Relaxed structures from a DFT study of an O vacancy holding one H in amorphous Sn-Zn oxide (Sn:Zn = 1:2)

They can include metastable forms and reference structures, such as a clean host or a free molecule. Learned potentials proposed many of the starting structures, and made any amorphous part.

A periodic cell (HO87Sn22Zn44, charge +1), relaxed in r2SCAN:
154
Lattice="12.6214 0 0 0 12.6214 0 0 0 12.6214" pbc="T T T"
Zn 7.718 5.649 0.028
Sn 7.499 2.385 0.177
O 3.495 3.246 0.156
Zn 11.828 2.093 0.269
Zn 1.525 3.615 0.499
O 1.25 5.476 0.631
O 11.713 6.964 0.618
Sn 4.84 8.912 0.619
Zn 5.235 0.27 0.789
Zn 10.801 8.701 0.752
Zn 10.019 0.114 0.887
O 3.19 9.904 0.922
O 11.133 3.742 0.975
O 9.271 10.993 0.991
O 8.141 4.116 1.101
Zn 1.435 9.033 1.243
O 4.597 6.991 1.315
O 7.514 7.224 1.325
Zn 0.248 11.636 1.428
O 8.909 1.632 1.494
Zn 2.775 6.289 1.607
O 11.722 0.62 1.701
Zn 12.05 5.37 1.653
O 6.043 2.357 1.784
O 12.298 9.739 1.795
Sn 4.255 3.113 1.972
O 1.108 2.795 2.248
Sn 9.642 3.406 2.311
O 5.79 9.191 2.415
O 10.027 8.427 2.536
O 4.739 12.371 2.497
O 1.898 7.691 2.593
O 3.362 4.757 2.659
Zn 8.911 6.911 2.684
Sn 5.867 7.255 2.853
Zn 9.047 11.009 2.853
O 1.329 12.468 2.855
O 10.016 5.346 3.19
Zn 3.175 0.38 3.33
Zn 7.09 1.465 3.258
Sn 12.567 1.339 3.404
Zn 5.113 10.729 3.365
O 7.675 12.181 3.433
O 0.215 5.234 3.506
O 3.591 2.336 3.662
O 10.898 2.505 3.716
Sn 11.54 9.148 3.651
O 8.254 3.087 3.848
Sn 1.83 3.876 3.799
O 7.321 6.543 4.016
O 10.482 10.752 4.05
O 3.3 10.173 4.141
O 4.406 7.174 4.245
Sn 2.58 8.362 4.325
Zn 1.372 11.234 4.442
O 0.704 9.422 4.527
Zn 7.263 4.522 4.608
Sn 11.335 5.705 4.678
O 0.982 2.368 4.816
O 12.46 0.085 5.145
O 6.27 1.292 5.116
Zn 9.584 2.218 5.118
O 11.087 7.655 5.056
O 5.785 10.837 5.186
O 2.75 12.523 5.226
O 2.319 4.817 5.433
Sn 7.225 12.172 5.382
Zn 4.681 2.344 5.502
O 5.516 4.226 5.456
Zn 4.009 5.713 5.488
O 9.192 0.359 5.716
Zn 10.787 11.758 5.67
Zn 7.464 7.293 5.905
Zn 3.97 11.11 5.858
O 2.692 7.896 6.222
Sn 1.425 1.001 6.344
O 8.751 8.714 6.334
O 11.065 5.023 6.447
O 7.809 5.367 6.368
O 3.112 2.244 6.733
O 11.219 10.316 6.907
O 9.507 2.817 6.96
Zn 1.72 3.797 7.002
Sn 10.596 8.409 7.138
O 6.287 8.171 7.207
Zn 4.364 8.408 7.344
O 7.598 11.5 7.25
O 4.446 5.729 7.423
O 0.489 2.357 7.486
Sn 6.111 4.622 7.469
O 3.841 10.289 7.535
Zn 8.913 0.94 7.554
Sn 9.375 4.731 7.635
O 1.381 12.043 7.571
O 12.332 7.634 7.675
Zn 1.502 8.375 7.717
Sn 7.621 9.543 7.877
Zn 11.367 2.496 8.107
O 5.733 2.797 8.064
Zn 12.471 10.962 8.191
O 1.424 5.169 8.286
O 9.716 6.655 8.253
Zn 4.05 1.926 8.414
Zn 12.21 5.861 8.578
O 10.538 0.85 8.75
O 7.695 4.488 8.818
O 3.171 7.79 8.818
Zn 6.312 12.252 8.826
O 4.425 0.095 8.886
O 9.436 9.091 8.909
Sn 2.848 11.368 8.905
O 7.74 1.002 9.131
O 10.817 4.166 9.063
Sn 3.105 5.82 9.086
O 1.345 9.863 9.056
O 6.596 10.39 9.329
Zn 7 2.76 9.62
O 3.349 2.873 9.993
O 4.809 5.332 9.992
O 11.697 10.979 10.027
O 1.753 0.13 10.129
Sn 9.536 7.259 10.231
O 11.644 6.749 10.295
Sn 9.429 0.752 10.378
Zn 9.977 10.267 10.425
Zn 5.41 9.729 10.534
O 7.535 7.681 10.56
O 3.547 10.407 10.601
Zn 2.837 8.399 10.658
Zn 9.881 4.1 10.759
O 2.114 6.29 10.793
Zn 5.96 6.606 10.878
Zn 0.449 9.918 10.86
O 8.742 11.618 10.856
Zn 12.56 12.539 10.93
Sn 2.583 1.566 11.219
O 8.921 2.506 11.227
Zn 4.594 3.866 11.199
O 6.279 3.04 11.385
O 4.693 8.091 11.391
O 9.245 5.697 11.452
O 10.965 0.72 11.742
O 9.757 8.736 11.723
Sn 0.402 6.663 11.754
O 0.864 2.302 11.885
O 1.208 8.515 11.926
H 6.149 5.57 12.212
Zn 2.796 11.284 12.218
O 0.841 11.336 12.276
Zn 7.844 8.519 12.367
O 6.407 9.917 12.388
O 3.551 0.421 12.483
O 6.859 0.478 12.505
Zn 7.721 11.391 12.505

A periodic cell (HO87Sn22Zn44, charge +1), relaxed in HSE06:
154
Lattice="12.6214 0 0 0 12.6214 0 0 0 12.6214" pbc="T T T"
Zn 7.736 5.652 0.042
Sn 7.503 2.399 0.19
O 3.519 3.224 0.194
Zn 11.841 2.089 0.282
Zn 1.565 3.603 0.51
O 1.269 5.47 0.604
O 11.738 6.944 0.617
Sn 4.844 8.905 0.615
Zn 5.207 0.289 0.769
Zn 10.818 8.666 0.755
Zn 10.014 0.131 0.886
O 3.201 9.892 0.901
O 11.136 3.732 0.998
O 9.248 11.021 1.006
O 8.16 4.114 1.107
Zn 1.439 9.028 1.24
O 4.612 6.998 1.322
O 7.511 7.232 1.335
Zn 0.238 11.636 1.428
O 8.909 1.649 1.496
Zn 12.081 5.346 1.648
Zn 2.784 6.285 1.616
O 11.721 0.62 1.709
O 6.053 2.402 1.805
O 12.303 9.735 1.804
Sn 4.27 3.128 1.998
O 1.096 2.805 2.26
Sn 9.649 3.404 2.32
O 5.781 9.196 2.405
O 10.055 8.406 2.541
O 4.731 12.394 2.485
O 1.917 7.696 2.594
O 3.351 4.748 2.667
Zn 8.909 6.913 2.692
Sn 5.868 7.276 2.853
Zn 9.041 11.012 2.864
O 1.318 12.476 2.853
O 10.011 5.341 3.204
Zn 3.165 0.387 3.329
Zn 7.092 1.475 3.269
Sn 12.566 1.339 3.405
Zn 5.111 10.749 3.35
O 0.215 5.232 3.524
O 7.688 12.197 3.461
O 3.586 2.342 3.659
O 10.898 2.488 3.71
Sn 11.545 9.148 3.65
Sn 1.824 3.87 3.803
O 8.266 3.095 3.851
O 7.306 6.558 4.012
O 3.3 10.173 4.13
O 10.479 10.732 4.053
O 4.408 7.178 4.231
Sn 2.589 8.371 4.314
Zn 1.365 11.238 4.435
O 0.709 9.42 4.506
Zn 7.273 4.535 4.605
Sn 11.33 5.724 4.665
O 0.99 2.356 4.805
O 12.453 0.092 5.138
O 6.275 1.296 5.133
Zn 9.588 2.213 5.12
O 11.11 7.663 5.051
O 5.779 10.871 5.169
O 2.734 12.522 5.222
O 2.334 4.793 5.429
Sn 7.221 12.185 5.391
Zn 4.674 2.348 5.5
O 5.526 4.224 5.458
Zn 4.002 5.73 5.504
O 9.183 0.359 5.741
Zn 10.781 11.749 5.665
Zn 3.971 11.119 5.844
Zn 7.465 7.296 5.91
O 2.692 7.879 6.194
Sn 1.42 0.998 6.336
O 8.766 8.701 6.349
O 11.03 5.044 6.417
O 7.808 5.372 6.37
O 3.106 2.222 6.739
O 11.216 10.305 6.911
O 9.515 2.837 6.957
Zn 1.726 3.784 7.004
O 6.294 8.198 7.194
Sn 10.597 8.409 7.151
O 7.58 11.478 7.235
Zn 4.366 8.421 7.337
Sn 6.122 4.601 7.447
O 4.475 5.714 7.44
O 0.479 2.349 7.461
O 3.805 10.286 7.513
Zn 8.919 0.98 7.567
Sn 9.378 4.745 7.628
O 1.378 12.055 7.57
O 12.323 7.632 7.677
Zn 1.505 8.368 7.698
Sn 7.63 9.542 7.872
Zn 11.368 2.51 8.108
O 5.724 2.804 8.076
Zn 12.469 10.964 8.191
O 1.446 5.157 8.294
O 9.716 6.657 8.269
Zn 4.051 1.908 8.418
Zn 12.225 5.868 8.6
O 10.529 0.877 8.775
O 7.696 4.476 8.788
O 3.175 7.781 8.798
Zn 6.314 12.236 8.819
O 4.416 0.068 8.866
O 9.425 9.086 8.906
Sn 2.837 11.36 8.888
O 1.344 9.862 9.038
O 7.738 0.998 9.136
O 10.812 4.181 9.051
Sn 3.112 5.827 9.083
O 6.603 10.373 9.321
Zn 6.997 2.761 9.625
O 3.354 2.829 10.016
O 4.767 5.329 10.031
O 11.688 10.967 10.025
O 1.736 0.108 10.12
Sn 9.536 7.255 10.238
O 11.645 6.746 10.313
Sn 9.42 0.761 10.387
Zn 9.962 10.265 10.427
Zn 5.409 9.741 10.539
O 7.545 7.661 10.573
Zn 2.841 8.388 10.647
O 3.538 10.399 10.573
Zn 9.869 4.098 10.743
O 2.09 6.319 10.759
Zn 0.46 9.919 10.844
Zn 5.949 6.601 10.881
O 8.749 11.635 10.87
Zn 12.535 12.52 10.932
Sn 2.556 1.533 11.205
O 8.916 2.504 11.232
Zn 4.59 3.836 11.213
O 6.298 3.056 11.399
O 9.249 5.697 11.443
O 4.694 8.098 11.396
O 10.955 0.732 11.743
O 9.764 8.725 11.721
Sn 0.41 6.668 11.754
O 0.877 2.299 11.895
O 1.201 8.515 11.924
H 6.154 5.574 12.227
Zn 2.785 11.263 12.195
O 0.833 11.332 12.274
O 3.544 0.401 12.44
Zn 7.842 8.516 12.364
O 6.402 9.915 12.391
O 6.856 0.504 12.532
Zn 7.707 11.408 12.51
